Relaxed crystal structures

Ba5Sn3O (I4/mcm), relaxed in r2SCAN+rVV10:
{"group": "I4/mcm", "cell": {"a": 8.997, "c": 16.846}, "sites": [["Ba", "4c", 0, 0, 0], ["Ba", "16l", 0.1581, 0.6581, 0.1602], ["Sn", "4a", 0, 0, 0.25], ["Sn", "8h", 0.3887, 0.8887, 0], ["O", "4b", 0, 0.5, 0.25]]}

Na2Ba9Sn3O4 (Cmmm), relaxed in r2SCAN+rVV10:
{"group": "Cmmm", "cell": {"a": 5.432, "b": 37.33, "c": 5.384}, "sites": [["Ba", "2a", 0, 0, 0], ["Sn", "2c", 0.5, 0, 0.5], ["O", "4i", 0, 0.0724, 0], ["Ba", "4i", 0, 0.4276, 0], ["Ba", "4j", 0, 0.0744, 0.5], ["Ba", "4i", 0, 0.1478, 0], ["Sn", "4j", 0, 0.355, 0.5], ["O", "4i", 0, 0.2166, 0], ["Ba", "4i", 0, 0.2845, 0], ["Na", "4j", 0, 0.2046, 0.5]]}

K2Ba9Sn3O4 (Cmmm), relaxed in r2SCAN+rVV10:
{"group": "Cmmm", "cell": {"a": 5.479, "b": 37.249, "c": 5.483}, "sites": [["Ba", "2a", 0, 0, 0], ["Sn", "2c", 0.5, 0, 0.5], ["O", "4i", 0, 0.0726, 0], ["Ba", "4i", 0, 0.4277, 0], ["Ba", "4j", 0, 0.0728, 0.5], ["Ba", "4i", 0, 0.1463, 0], ["Sn", "4j", 0, 0.3565, 0.5], ["O", "4i", 0, 0.2178, 0], ["Ba", "4i", 0, 0.2861, 0], ["K", "4j", 0, 0.2091, 0.5]]}

Na2Ca9Sn3O4 (Cmmm), relaxed in r2SCAN+rVV10:
{"group": "Cmmm", "cell": {"a": 4.829, "b": 32.815, "c": 4.848}, "sites": [["Ca", "2a", 0, 0, 0], ["Sn", "2c", 0.5, 0, 0.5], ["O", "4i", 0, 0.0722, 0], ["Ca", "4i", 0, 0.4272, 0], ["Ca", "4j", 0, 0.0727, 0.5], ["Ca", "4i", 0, 0.1456, 0], ["Sn", "4j", 0, 0.3559, 0.5], ["O", "4i", 0, 0.2164, 0], ["Ca", "4i", 0, 0.285, 0], ["Na", "4j", 0, 0.2075, 0.5]]}

Li2Ca9Sn3O4 (Cmmm), relaxed in r2SCAN+rVV10:
{"group": "Cmmm", "cell": {"a": 4.781, "b": 32.866, "c": 4.757}, "sites": [["Ca", "2a", 0, 0, 0], ["Sn", "2c", 0.5, 0, 0.5], ["O", "4i", 0, 0.0726, 0], ["Ca", "4i", 0, 0.4269, 0], ["Ca", "4j", 0, 0.0734, 0.5], ["Ca", "4i", 0, 0.1465, 0], ["Sn", "4j", 0, 0.3541, 0.5], ["O", "4i", 0, 0.2158, 0], ["Ca", "4i", 0, 0.2841, 0], ["Li", "4j", 0, 0.2022, 0.5]]}

Na2Sr5Ca4Sn3O4 (Cmmm), relaxed in r2SCAN+rVV10:
{"group": "Cmmm", "cell": {"a": 5.036, "b": 33.46, "c": 5.076}, "sites": [["Sr", "2a", 0, 0, 0], ["Sn", "2c", 0.5, 0, 0.5], ["O", "4i", 0, 0.0775, 0], ["Sr", "4i", 0, 0.4231, 0], ["Sr", "4j", 0, 0.0769, 0.5], ["Ca", "4i", 0, 0.1504, 0], ["Sn", "4j", 0, 0.3495, 0.5], ["O", "4i", 0, 0.2175, 0], ["Ca", "4i", 0, 0.2837, 0], ["Na", "4j", 0, 0.21, 0.5]]}

Na2Yb9Sn3O4 (Cmmm), relaxed in r2SCAN+rVV10:
{"group": "Cmmm", "cell": {"a": 4.735, "b": 32.946, "c": 4.753}, "sites": [["Yb", "2a", 0, 0, 0], ["Sn", "2c", 0.5, 0, 0.5], ["O", "4i", 0, 0.0716, 0], ["Yb", "4i", 0, 0.4279, 0], ["Yb", "4j", 0, 0.0718, 0.5], ["Yb", "4i", 0, 0.1447, 0], ["Sn", "4j", 0, 0.3586, 0.5], ["O", "4i", 0, 0.2157, 0], ["Yb", "4i", 0, 0.2847, 0], ["Na", "4j", 0, 0.209, 0.5]]}
